Relaxed surfaces of Sb2S (P-3m1)

Miller indices refer to the conventional cell with roughly a = 4.1 Å, c = 17.2 Å. A slab's termination, or an adsorbate's site, needn't be the most stable one. Unless it was free, the lattice is the bulk crystal's, which may come from another functional.

A (0001) slab (3 S and 6 Sb atoms), relaxed in r2SCAN+D4 with the first 4 atoms held:
9
Lattice="4.0898 0 0 -2.0449 3.5418 0 0 0 28.8193" pbc="T T F"
Sb 0 2.361 11.848
S 2.045 1.181 13.184
Sb 0 0 15.83
Sb 0 2.361 17.431
S 0 2.361 7.126
Sb 2.045 1.181 8.427
S 0 0 10.181
Sb 2.045 1.181 20.056
Sb 0 0 21.657

A (12-32) slab (27 S and 54 Sb atoms), relaxed in r2SCAN+D4 with the first 29 atoms held:
81
Lattice="10.8205 0 0 3.0916 17.3921 0 0 0 26.1513" pbc="T T F"
Sb 8.502 8.075 11.075
Sb 10.821 10.76 11.108
Sb 2.319 12.41 11.303
S 4.637 15.093 11.336
Sb 6.956 16.482 11.571
S 6.183 0.824 11.753
Sb 8.502 2.558 11.934
S 10.821 3.948 12.169
Sb 2.319 6.63 12.203
Sb 4.637 8.281 12.398
Sb 6.956 10.966 12.431
Sb 9.275 12.616 12.625
S 11.593 15.299 12.659
Sb 3.092 16.689 12.894
S 2.319 1.03 13.076
Sb 4.637 2.764 13.257
S 6.956 4.154 13.492
Sb 9.275 6.837 13.526
Sb 11.593 8.487 13.72
Sb 3.092 11.172 13.754
Sb 5.41 12.822 13.948
S 7.729 15.505 13.982
Sb 10.048 16.895 14.217
S 9.275 1.236 14.398
Sb 0.773 2.97 14.58
S 3.092 4.36 14.815
Sb 5.41 7.043 14.849
Sb 7.729 8.693 15.043
Sb 10.048 11.378 15.076
Sb 11.947 10.744 6.969
S 5.372 14.642 7.646
Sb 8.042 10.17 7.803
Sb 7.604 15.673 7.991
S 7.013 0.267 8.068
Sb 9.522 2.391 8.114
Sb 5.046 7.28 8.425
Sb 9.284 7.575 8.392
Sb 3.222 12.006 8.426
S 0.699 3.64 8.567
Sb 10.017 12.05 8.59
S 12.667 14.848 8.71
Sb 11.816 8.717 8.942
S 3.539 0.347 8.971
Sb 3.951 16.095 9.023
Sb 2.458 6.284 9.226
Sb 5.673 1.819 9.335
S 8.031 3.622 9.654
Sb 4.253 9.705 9.686
Sb 6.395 11.553 9.693
Sb 11.086 16.288 10.135
S 8.21 14.715 10.201
S 9.843 0.604 10.525
Sb 1.566 2.509 10.687
Sb 6.192 6.373 10.916
S 3.635 3.808 10.953
Sb 12.358 13.08 15.235
S 4.094 15.645 15.199
Sb 6.163 16.943 15.464
S 5.615 1.457 15.626
S 10.339 4.738 15.95
Sb 7.464 3.165 16.016
Sb 12.155 7.899 16.459
Sb 3.475 9.748 16.465
S 10.518 15.831 16.497
Sb 9.785 0.242 16.816
Sb 5.271 13.169 16.926
Sb 3.778 3.358 17.128
S 1.098 1.714 17.181
Sb 6.734 10.735 17.21
S 5.882 4.605 17.441
Sb 8.533 7.403 17.562
S 7.03 15.812 17.584
Sb 4.507 7.446 17.726
Sb 2.683 12.173 17.727
Sb 9.266 11.878 17.76
Sb 9.028 17.062 18.037
S 8.445 1.793 18.084
Sb 10.946 3.78 18.161
Sb 10.508 9.283 18.349
S 2.357 4.811 18.505
Sb 6.603 8.709 19.183

A (11-24) slab (36 S and 72 Sb atoms), relaxed in r2SCAN+D4 with the first 38 atoms held:
108
Lattice="14.1674 0 0 0 19.0321 0 0 0 25.3584" pbc="T T F"
S 0 17.274 10.833
S 7.084 17.274 10.833
Sb 3.542 4.239 11.422
Sb 10.626 4.239 11.422
Sb 4.722 8.954 11.402
Sb 11.806 8.954 11.402
S 5.903 13.667 11.38
S 12.987 13.667 11.38
Sb 2.361 18.796 11.557
Sb 9.445 18.796 11.557
Sb 1.181 14.874 11.955
Sb 8.264 14.874 11.955
S 4.722 0.971 12.132
S 11.806 0.971 12.132
Sb 5.903 5.684 12.11
Sb 12.987 5.684 12.11
Sb 0 10.399 12.09
Sb 7.084 10.399 12.09
S 3.542 16.396 12.679
S 10.626 16.396 12.679
Sb 1.181 8.075 13.248
Sb 8.264 8.075 13.248
S 2.361 12.788 13.227
S 9.445 12.788 13.227
Sb 0 3.36 13.269
Sb 7.084 3.36 13.269
Sb 5.903 17.917 13.404
Sb 12.987 17.917 13.404
Sb 4.722 13.995 13.801
Sb 11.806 13.995 13.801
Sb 3.542 9.52 13.936
Sb 10.626 9.52 13.936
S 1.181 0.092 13.978
S 8.264 0.092 13.978
Sb 2.361 4.805 13.957
Sb 9.445 4.805 13.957
S 0 15.517 14.526
S 7.084 15.517 14.526
Sb 4.478 10.281 7.051
Sb 11.523 10.365 7.084
S 0.085 18.931 7.413
Sb 6.358 8.25 7.571
Sb 13.372 8.291 7.557
S 5.728 15.292 7.947
S 12.873 15.466 7.88
Sb 4.742 6.047 8.138
Sb 11.795 6.063 8.137
Sb 2.165 1.543 8.229
Sb 9.466 1.485 8.31
Sb 0.74 16.775 8.335
Sb 6.397 11.944 8.432
Sb 13.493 11.979 8.451
S 11.605 2.626 8.555
Sb 7.775 16.379 8.566
S 4.551 2.69 8.707
S 10.528 18.359 8.947
S 3.372 18.483 8.902
Sb 0.883 9.774 9.429
Sb 7.994 9.783 9.44
Sb 7.082 5.006 9.569
Sb 14.15 5.025 9.555
S 9.135 14.473 9.581
Sb 5.527 0.742 9.665
Sb 12.751 0.655 9.668
Sb 3.88 11.145 9.691
Sb 10.977 11.205 9.737
S 2.362 14.301 9.805
Sb 2.574 6.628 10.105
Sb 9.641 6.628 10.12
Sb 11.89 15.673 10.138
Sb 4.54 15.548 10.22
S 1.19 1.874 10.504
S 8.364 1.871 10.513
S 5.803 11.888 14.845
S 12.977 11.885 14.854
Sb 9.627 17.243 15.138
Sb 4.527 7.131 15.238
Sb 2.277 17.118 15.221
Sb 11.593 7.131 15.253
Sb 3.19 2.554 15.621
S 11.806 18.49 15.553
Sb 10.287 2.614 15.668
Sb 8.64 13.017 15.693
Sb 1.417 13.104 15.691
Sb 0.018 8.734 15.804
Sb 7.085 8.753 15.789
S 5.033 18.318 15.778
Sb 6.173 3.976 15.919
Sb 13.285 3.985 15.929
S 3.639 14.432 16.412
S 10.795 14.309 16.456
S 9.616 11.069 16.652
S 2.562 11.133 16.803
Sb 6.392 16.412 16.792
Sb 0.674 1.78 16.907
Sb 7.771 1.815 16.926
Sb 4.701 12.275 17.048
Sb 13.427 16.016 17.023
Sb 12.002 12.216 17.129
Sb 2.372 7.696 17.221
Sb 9.425 7.712 17.22
S 8.44 17.499 17.411
S 1.295 17.325 17.479
Sb 0.795 5.468 17.802
Sb 7.81 5.509 17.787
S 14.082 13.86 17.946
Sb 2.644 3.394 18.275
Sb 9.689 3.478 18.307

A (10-13) slab (12 S and 24 Sb atoms), relaxed in r2SCAN+D4 with the first 14 atoms held:
36
Lattice="4.0898 0 0 2.0449 20.2044 0 0 0 25.7141" pbc="T T F"
S 4.09 13.288 10.766
Sb 2.045 2.958 11.319
Sb 4.09 9.796 11.383
S 2.045 16.479 11.351
S 4.09 19.67 11.936
Sb 4.09 7.192 12.549
Sb 2.045 13.804 12.473
Sb 4.09 3.699 13.165
Sb 4.09 17.292 13.241
S 2.045 11.425 13.778
Sb 4.09 1.095 14.331
Sb 2.045 7.933 14.395
S 4.09 14.616 14.363
S 2.045 17.808 14.949
Sb 4.09 7.651 6.371
Sb 2.045 9.56 6.993
Sb 2.045 0.636 7.696
S 2.045 14.217 7.944
Sb 4.09 5.319 8.157
S 4.09 18.529 8.364
S 4.09 1.34 9.089
Sb 4.09 15.174 9.126
Sb 2.045 8.761 9.697
Sb 2.045 5.691 10.143
Sb 2.045 18.906 10.316
Sb 4.09 12.189 15.399
Sb 2.045 5.2 15.571
Sb 2.045 2.13 16.017
S 4.09 9.551 16.625
Sb 2.045 15.922 16.588
S 2.045 12.566 17.35
Sb 4.09 5.572 17.557
S 4.09 16.878 17.77
Sb 2.045 10.255 18.018
Sb 2.045 1.332 18.721
Sb 4.09 3.24 19.343

A (12-33) slab (27 S and 54 Sb atoms), relaxed in r2SCAN+D4 with the first 27 atoms held:
81
Lattice="10.8205 0 0 -0.7729 17.6478 0 0 0 25.0711" pbc="T T F"
Sb 7.729 10.468 11.148
S 1.546 14.806 11.051
S 6.956 0.305 11.232
Sb 3.092 6.128 11.246
Sb 10.048 12.129 11.218
Sb 3.864 16.21 11.181
Sb 9.275 2.047 11.283
Sb 5.41 7.789 11.316
S 0.773 3.451 11.413
S 8.502 15.111 12.354
S 3.092 0.609 12.536
Sb 10.048 6.433 12.549
Sb 3.864 10.773 12.452
Sb 6.183 12.434 12.522
Sb 0 16.514 12.485
Sb 5.41 2.352 12.587
Sb 1.546 8.093 12.62
S 7.729 3.755 12.717
S 4.637 15.416 13.658
S 10.048 0.914 13.839
Sb 0 11.078 13.755
Sb 2.319 12.738 13.825
Sb 6.956 16.819 13.788
Sb 1.546 2.657 13.89
Sb 6.183 6.737 13.853
Sb 8.502 8.398 13.923
S 3.864 4.06 14.02
Sb 9.328 8.663 6.522
Sb 5.824 7.743 7.075
Sb 4.15 5.407 7.415
S 2.279 13.974 7.444
Sb -0.216 11.031 7.485
Sb 4.465 15.158 7.601
S 6.998 17.18 7.565
Sb 10.325 1.674 7.73
Sb 3.628 9.509 7.733
S 1.535 3.014 7.971
Sb 10.331 6.428 8.003
Sb 7.841 10.622 8.107
S 9.502 14.356 8.436
S 3.492 17.281 8.509
Sb 2.28 7.154 8.682
Sb 0.836 15.533 8.659
Sb 6.397 1.115 8.787
S 8.723 3.061 9.043
Sb 6.466 6.063 9.248
S 10.675 0.176 9.726
Sb 7.942 15.91 9.665
Sb 3.156 11.457 9.767
S 5.299 14.426 9.814
Sb 0.644 9.967 9.992
Sb 2.377 1.937 10.105
Sb 9.109 7.698 10.175
S 4.562 3.238 10.435
S 0.848 15.629 14.637
Sb 7.122 11.168 14.896
Sb 3.033 16.929 14.966
Sb 4.766 8.9 15.08
S 6.328 1.042 15.345
S 0.112 4.441 15.257
Sb 2.254 7.409 15.304
Sb 8.289 2.956 15.406
Sb 9.765 12.804 15.823
S 7.508 15.805 16.028
Sb 10.606 0.104 16.285
Sb 4.574 3.334 16.412
Sb 3.131 11.712 16.389
S 1.918 1.585 16.562
S 6.729 4.51 16.635
Sb 8.39 8.244 16.964
Sb 5.9 12.439 17.068
S 3.875 15.852 17.1
Sb 1.782 9.357 17.338
Sb 5.905 17.192 17.342
S 9.232 1.686 17.507
Sb 0.946 3.708 17.471
S 3.131 4.893 17.627
Sb 5.626 7.835 17.586
Sb 1.26 13.459 17.656
Sb -0.414 11.124 17.996
Sb 6.903 10.203 18.549

A (11-22) slab (36 S and 72 Sb atoms), relaxed in r2SCAN+D4 with the first 38 atoms held:
108
Lattice="14.1674 0 0 0 17.6647 0 0 0 26.2159" pbc="T T F"
S 0 16.718 11.119
S 7.084 16.718 11.119
Sb 1.181 9.173 11.425
Sb 8.264 9.173 11.425
Sb 2.361 0.693 11.509
Sb 9.445 0.693 11.509
S 4.722 1.993 11.818
S 11.806 1.993 11.818
Sb 3.542 10.731 11.796
Sb 10.626 10.731 11.796
Sb 0 4.567 12.431
Sb 7.084 4.567 12.431
S 5.903 13.304 12.408
S 12.987 13.304 12.408
Sb 1.181 14.605 12.718
Sb 8.264 14.605 12.718
Sb 2.361 6.124 12.801
Sb 9.445 6.124 12.801
S 3.542 16.244 13.108
S 10.626 16.244 13.108
Sb 4.722 8.7 13.414
Sb 11.806 8.7 13.414
Sb 5.903 0.219 13.498
Sb 12.987 0.219 13.498
S 1.181 1.52 13.808
S 8.264 1.52 13.808
Sb 0 10.257 13.785
Sb 7.084 10.257 13.785
Sb 3.542 4.093 14.42
Sb 10.626 4.093 14.42
S 2.361 12.831 14.398
S 9.445 12.831 14.398
Sb 4.722 14.131 14.707
Sb 11.806 14.131 14.707
Sb 5.903 5.651 14.791
Sb 12.987 5.651 14.791
S 0 15.771 15.097
S 7.084 15.771 15.097
Sb 7.986 9.631 6.905
Sb 0.84 9.741 6.947
S 0.05 17.637 7.433
Sb 2.74 7.81 7.725
Sb 9.901 7.75 7.766
Sb 2.265 1.818 7.888
Sb 9.82 11.632 7.904
Sb 9.552 1.86 7.971
S 11.702 2.989 8.012
Sb 2.737 11.674 7.966
S 4.559 3.031 8.122
S 12.915 14.263 8.646
Sb 1.239 5.699 8.798
Sb 8.329 5.681 8.805
S 5.815 14.078 8.774
Sb 0.742 15.726 8.759
S 3.423 17.529 8.984
S 10.555 17.475 8.996
Sb 7.814 15.367 9.085
Sb 4.366 9.684 9.258
Sb 11.478 9.714 9.262
Sb 7.361 10.974 9.327
Sb 12.792 1.182 9.433
Sb 0.288 11.065 9.404
Sb 5.551 1.293 9.457
S 1.234 2.545 10.036
S 8.422 2.569 10.087
Sb 3.567 4.997 10.471
Sb 10.654 4.969 10.487
S 9.236 13.784 10.539
Sb 6.147 6.629 10.626
Sb 13.235 6.621 10.627
S 2.393 13.696 10.72
Sb 11.913 15.019 10.776
Sb 4.595 14.951 10.892
Sb 9.572 17.537 15.324
Sb 2.254 17.47 15.44
S 11.774 1.129 15.496
Sb 0.932 8.203 15.589
Sb 8.02 8.195 15.59
S 4.932 1.04 15.677
Sb 10.6 9.827 15.745
Sb 3.514 9.855 15.729
S 5.746 12.255 16.129
S 12.934 12.279 16.18
Sb 13.879 3.76 16.812
Sb 8.616 13.532 16.759
Sb 1.376 13.642 16.783
Sb 6.807 3.85 16.889
Sb 2.689 5.11 16.954
Sb 9.801 5.14 16.958
Sb 6.353 17.122 17.131
S 3.612 15.014 17.22
S 10.744 14.96 17.232
S 8.352 0.746 17.442
Sb 5.838 9.143 17.411
Sb 12.928 9.125 17.418
Sb 13.425 16.763 17.457
S 1.252 0.561 17.57
S 9.608 11.793 18.094
Sb 11.431 3.15 18.25
S 2.465 11.835 18.204
Sb 4.615 12.964 18.245
Sb 4.348 3.192 18.312
Sb 11.902 13.006 18.328
Sb 4.267 7.074 18.449
Sb 11.428 7.014 18.491
S 14.117 14.852 18.783
Sb 13.328 5.083 19.269
Sb 6.181 5.193 19.311

A (0001) slab (3 S and 6 Sb atoms), relaxed in r2SCAN+D4:
9
Lattice="4.0898 0 0 -2.0449 3.5418 0 0 0 28.817" pbc="T T F"
Sb 2.045 1.181 7.095
Sb 0 0 8.701
S 0 2.361 11.364
Sb 2.045 1.181 12.705
S 0 0 14.408
Sb 0 2.361 16.112
S 2.045 1.181 17.453
Sb 0 0 20.116
Sb 0 2.361 21.722

A (12-32) slab (27 S and 54 Sb atoms), relaxed in r2SCAN+D4 with the first 31 atoms held:
81
Lattice="10.8205 0 0 3.0916 17.3921 0 0 0 25.9901" pbc="T T F"
S 7.729 3.536 10.88
Sb 10.048 6.218 10.914
Sb 1.546 7.869 11.108
Sb 3.864 10.554 11.142
Sb 6.183 12.204 11.336
S 8.502 14.887 11.37
Sb 10.821 16.276 11.605
S 10.048 0.618 11.786
Sb 1.546 2.352 11.968
S 3.864 3.742 12.203
Sb 6.183 6.424 12.236
Sb 8.502 8.075 12.431
Sb 10.821 10.76 12.464
Sb 2.319 12.41 12.659
S 4.637 15.093 12.692
Sb 6.956 16.482 12.927
S 6.183 0.824 13.109
Sb 8.502 2.558 13.29
S 10.821 3.948 13.526
Sb 2.319 6.63 13.559
Sb 4.637 8.281 13.754
Sb 6.956 10.966 13.787
Sb 9.275 12.616 13.981
S 11.593 15.299 14.015
Sb 3.092 16.689 14.25
S 2.319 1.03 14.432
Sb 4.637 2.764 14.613
S 6.956 4.154 14.848
Sb 9.275 6.837 14.882
Sb 11.593 8.487 15.076
Sb 3.092 11.172 15.11
Sb 7.348 10.575 7.081
Sb 11.958 7.589 7.25
Sb 4.839 9.423 7.177
S 9.223 14.249 7.716
Sb 11.591 10.403 7.787
Sb 7.145 5.693 8.046
Sb 11.417 15.42 7.96
S 3.131 17.36 8.033
Sb 2.559 2.003 8.338
Sb 9.284 7.566 8.513
Sb 3.332 11.483 8.483
S 4.631 3.296 8.584
S 5.665 14.496 8.757
S 7.345 0.077 9.006
Sb 7.776 15.731 9.013
Sb 2.825 6.218 9.212
Sb 9.495 1.555 9.337
Sb 5.454 7.498 9.482
S 0.97 3.383 9.709
Sb 7.706 10.22 9.843
Sb 10.118 11.73 9.882
Sb 4.068 16 10.038
S 12.224 14.547 10.144
S 2.894 0.496 10.313
Sb 5.523 2.318 10.715
S 7.848 15.464 15.053
Sb 10.03 16.756 15.444
Sb 5.473 12.692 15.47
S 9.453 1.169 15.855
S 3.286 4.504 16.017
Sb 0.535 3.013 16.109
Sb 7.765 8.914 16.453
S 3.622 15.639 16.526
Sb 5.167 7.584 16.556
Sb 2.859 0.094 16.851
Sb 8.958 13.002 16.98
Sb 10.595 10.737 17.093
S 5.012 1.566 17.218
Sb 7.668 3.271 17.185
S 9.787 4.495 17.436
Sb 12.054 7.308 17.649
S 10.896 15.631 17.556
Sb 6.71 11.521 17.748
Sb 2.323 11.734 17.794
Sb 12.887 16.986 17.903
S 1.519 1.629 18.148
Sb 4.05 3.649 18.212
Sb 3.424 9.087 18.382
S 6.245 4.798 18.461
Sb 9.675 8.672 18.779

A (12-32) slab (27 S and 54 Sb atoms), relaxed in r2SCAN+D4 with the first 31 atoms held:
81
Lattice="10.8205 0 0 3.0916 17.3921 0 0 0 25.9901" pbc="T T F"
S 7.729 3.536 10.88
Sb 10.048 6.218 10.914
Sb 1.546 7.869 11.108
Sb 3.864 10.554 11.142
Sb 6.183 12.204 11.336
S 8.502 14.887 11.37
Sb 10.821 16.276 11.605
S 10.048 0.618 11.786
Sb 1.546 2.352 11.968
S 3.864 3.742 12.203
Sb 6.183 6.424 12.236
Sb 8.502 8.075 12.431
Sb 10.821 10.76 12.464
Sb 2.319 12.41 12.659
S 4.637 15.093 12.692
Sb 6.956 16.482 12.927
S 6.183 0.824 13.109
Sb 8.502 2.558 13.29
S 10.821 3.948 13.526
Sb 2.319 6.63 13.559
Sb 4.637 8.281 13.754
Sb 6.956 10.966 13.787
Sb 9.275 12.616 13.981
S 11.593 15.299 14.015
Sb 3.092 16.689 14.25
S 2.319 1.03 14.432
Sb 4.637 2.764 14.613
S 6.956 4.154 14.848
Sb 9.275 6.837 14.882
Sb 11.593 8.487 15.076
Sb 3.092 11.172 15.11
Sb 7.291 10.716 7.108
Sb 11.948 7.615 7.246
Sb 4.821 9.46 7.192
S 9.222 14.253 7.715
Sb 11.578 10.429 7.792
Sb 7.13 5.761 8.004
Sb 11.422 15.417 7.967
S 3.139 17.36 8.031
Sb 2.571 2.009 8.33
Sb 9.287 7.584 8.522
Sb 3.311 11.515 8.491
S 4.636 3.304 8.584
S 5.671 14.502 8.755
S 7.351 0.074 8.999
Sb 7.778 15.736 9.014
Sb 2.828 6.238 9.195
Sb 9.501 1.558 9.325
Sb 5.442 7.538 9.47
S 0.978 3.379 9.696
Sb 7.699 10.223 9.837
Sb 10.103 11.743 9.893
Sb 4.078 16.011 10.042
S 12.219 14.544 10.154
S 2.895 0.495 10.325
Sb 5.529 2.323 10.717
S 7.858 15.465 15.065
Sb 10.029 16.753 15.45
Sb 5.473 12.696 15.466
S 9.465 1.182 15.832
S 3.304 4.513 16.007
Sb 11.348 3.006 16.105
Sb 7.76 8.913 16.457
S 3.621 15.65 16.548
Sb 5.166 7.58 16.556
Sb 2.848 0.087 16.864
Sb 8.964 12.997 16.977
Sb 10.601 10.733 17.098
S 5.008 1.568 17.219
Sb 7.669 3.263 17.182
S 9.781 4.493 17.434
Sb 12.052 7.3 17.646
S 10.9 15.626 17.56
Sb 6.708 11.521 17.743
Sb 2.329 11.725 17.798
Sb 12.884 16.981 17.925
S 1.513 1.632 18.15
Sb 4.054 3.652 18.204
Sb 3.423 9.076 18.386
S 6.255 4.792 18.463
Sb 9.677 8.664 18.777

A (01-18) slab (18 S and 36 Sb atoms), relaxed in r2SCAN+D4 with the first 22 atoms held:
54
Lattice="4.0898 0 0 0 33.1387 0 0 0 26.1827" pbc="T T F"
S 0 9.643 10.813
Sb 0 1.145 11.165
Sb 2.045 7.94 11.344
Sb 2.045 27.171 11.509
S 2.045 32.581 11.696
Sb 0 19.921 12.08
S 0 6.057 12.173
Sb 0 25.332 12.265
S 2.045 12.671 12.65
Sb 2.045 18.081 12.837
Sb 2.045 4.173 13.002
Sb 0 10.969 13.181
Sb 0 30.2 13.346
S 0 2.471 13.533
Sb 2.045 22.949 13.917
S 2.045 9.085 14.01
Sb 2.045 28.36 14.102
S 0 15.7 14.487
Sb 0 21.109 14.674
Sb 0 7.202 14.838
Sb 2.045 13.997 15.018
S 2.045 5.499 15.369
S 0 3.9 7.205
Sb 0 14.421 7.601
Sb 2.045 2.103 7.85
Sb 2.045 20.796 7.953
Sb 0 18.833 8.257
S 0 0.411 8.582
S 2.045 6.766 8.867
Sb 2.045 12.901 8.885
Sb 0 5.142 9.342
Sb 2.045 31.314 9.488
Sb 0 23.982 9.732
S 0 29.868 10.01
Sb 2.045 17.156 10.113
S 2.045 3.006 10.195
Sb 0 15.039 10.395
Sb 2.045 22.13 10.484
Sb 0 26.151 15.699
Sb 2.045 0.103 15.788
S 0 12.136 15.987
Sb 0 31.125 16.07
S 2.045 18.412 16.173
Sb 2.045 24.299 16.45
Sb 0 16.966 16.695
Sb 2.045 10 16.841
Sb 0 2.241 17.298
S 0 8.376 17.316
S 2.045 14.731 17.601
Sb 2.045 29.448 17.926
Sb 0 27.485 18.23
Sb 0 13.039 18.333
Sb 2.045 0.721 18.581
S 2.045 11.242 18.978

A (11-24) slab (18 S and 36 Sb atoms), relaxed in r2SCAN+D4 with the first 20 atoms held:
54
Lattice="7.0837 0 0 0 19.0321 0 0 0 24.8108" pbc="T T F"
S 3.542 14.638 10.285
S 2.361 11.03 10.833
Sb 0 1.602 10.875
Sb 1.181 6.317 10.854
Sb 5.903 16.16 11.01
Sb 4.722 12.237 11.407
Sb 3.542 7.763 11.542
Sb 2.361 3.048 11.563
S 1.181 17.367 11.584
S 0 13.759 12.132
Sb 3.542 0.723 12.721
Sb 4.722 5.438 12.701
S 5.903 10.151 12.679
Sb 2.361 15.281 12.856
Sb 1.181 11.358 13.254
Sb 5.903 2.169 13.409
Sb 0 6.884 13.389
S 4.722 16.488 13.431
S 3.542 12.88 13.978
Sb 1.181 4.56 14.547
Sb 0.874 7.704 6.54
Sb 2.746 5.651 7.011
S 2.3 12.761 7.38
Sb 1.169 3.418 7.579
Sb 5.858 17.882 7.781
Sb 2.839 9.327 7.898
Sb 4.366 13.83 7.979
S 0.919 19.024 8.063
S 7.013 15.754 8.429
Sb 4.422 7.139 8.878
Sb 3.511 2.357 8.995
S 5.64 11.911 8.962
Sb 0.33 8.558 9.192
Sb 2.053 17.103 9.214
Sb 6.086 3.973 9.552
Sb 1.205 13.006 9.673
S 4.818 18.286 9.997
S 2.284 9.259 14.354
Sb 6.087 14.612 14.664
S 1.17 15.926 14.954
Sb 6.716 19.008 15.142
Sb 3.659 6.158 15.258
Sb 4.972 10.517 15.294
Sb 2.627 1.37 15.369
S 0.16 11.773 15.908
S 6.029 8.521 16.296
Sb 4.176 18.207 16.374
Sb 3.054 13.497 16.49
Sb 6.047 5.024 16.566
Sb 1.194 9.616 16.581
S 5.093 14.849 16.918
Sb 4.319 2.923 17.188
S 3.701 11.378 17.427
Sb 6.094 0.816 17.779

A (11-23) slab (18 S and 36 Sb atoms), relaxed in r2SCAN+D4 with the first 20 atoms held:
54
Lattice="7.0837 0 0 3.5418 18.2469 0 0 0 25.7863" pbc="T T F"
Sb 5.903 6.158 10.943
Sb 2.361 0.212 10.992
S 9.445 13.338 11.335
S 4.722 1.471 11.441
Sb 8.264 8.652 11.833
Sb 4.722 14.597 11.784
Sb 7.084 3.963 12.331
Sb 3.542 10.159 12.371
S 7.084 16.184 12.351
Sb 2.361 5.47 12.869
Sb 9.445 17.772 12.918
S 5.903 12.651 13.261
S 1.181 0.784 13.367
Sb 8.264 13.91 13.71
Sb 4.722 7.964 13.759
Sb 3.542 3.275 14.256
Sb 7.084 9.472 14.297
S 3.542 15.497 14.277
Sb 5.903 4.783 14.795
Sb 5.903 17.084 14.843
Sb 7.942 9.581 7.403
Sb 2.338 1.777 7.614
S 9.312 14.553 7.667
S 4.477 2.916 7.834
Sb 2.701 7.565 8.092
Sb 4.359 15.612 8.102
S 6.994 17.902 8.407
Sb 2.844 11.308 8.593
Sb 8.111 5.496 8.935
Sb 5.569 1.007 9.071
S 5.575 13.877 9.422
S 1.283 2.226 9.818
Sb 4.413 9.224 9.79
Sb 8.293 15.138 9.925
Sb 7.405 10.706 9.953
S 3.458 16.738 10.163
Sb 3.424 4.561 10.421
S 4.671 0.187 14.921
S 9.358 11.908 15.042
Sb 8.073 7.191 15.798
Sb 4.913 13.228 15.841
Sb 3.559 8.822 16.248
S 7.203 14.557 16.317
Sb 6.809 2.654 16.549
Sb 9.986 16.297 16.738
Sb 2.72 3.985 16.9
S 5.984 11.346 17.018
S 4.905 17.746 17
Sb 8.238 12.469 17.208
Sb 5.923 7.885 17.739
Sb 4.373 1.855 17.916
S 3.629 14.289 17.867
Sb 4.4 5.689 18.573
Sb 6.265 3.655 19.155

A (11-22) slab (18 S and 36 Sb atoms), relaxed in r2SCAN+D4 with the first 21 atoms held:
54
Lattice="7.0837 0 0 0 17.6647 0 0 0 25.9094" pbc="T T F"
Sb 4.722 15.078 10.728
Sb 5.903 6.598 10.812
S 0 16.718 11.119
Sb 1.181 9.173 11.425
Sb 2.361 0.693 11.509
S 4.722 1.993 11.818
Sb 3.542 10.731 11.796
Sb 0 4.567 12.431
S 5.903 13.304 12.408
Sb 1.181 14.605 12.718
Sb 2.361 6.124 12.801
S 3.542 16.244 13.108
Sb 4.722 8.7 13.414
Sb 5.903 0.219 13.498
S 1.181 1.52 13.808
Sb 0 10.257 13.785
Sb 3.542 4.093 14.42
S 2.361 12.831 14.398
Sb 4.722 14.131 14.707
Sb 5.903 5.651 14.791
S 0 15.771 15.097
Sb 0.79 9.79 6.96
S 7.02 17.591 7.421
Sb 2.64 7.833 7.788
Sb 2.41 1.779 7.873
Sb 2.677 11.729 7.982
S 4.603 3.033 8.076
S 5.711 14.223 8.643
Sb 0.635 15.696 8.755
Sb 1.071 5.8 8.883
S 3.476 17.459 8.924
Sb 4.339 9.739 9.241
Sb 5.704 1.192 9.332
Sb 0.256 11.088 9.439
S 1.278 2.523 9.974
Sb 3.449 4.933 10.43
S 2.448 13.745 10.745
Sb 1.161 8.082 15.315
Sb 2.367 17.351 15.416
Sb 3.373 9.823 15.607
S 4.884 0.987 15.756
S 5.766 12.178 16.049
Sb 1.62 13.63 16.73
Sb 2.549 5.147 16.927
S 3.51 15.177 16.948
Sb 6.672 3.903 16.983
Sb 6.241 17.047 17.174
Sb 5.471 9.033 17.393
S 1.156 0.653 17.502
S 2.501 11.762 18.102
Sb 4.94 11.822 18.336
Sb 4.176 3.253 18.357
Sb 3.841 7.113 18.671
Sb 5.931 5.321 19.349
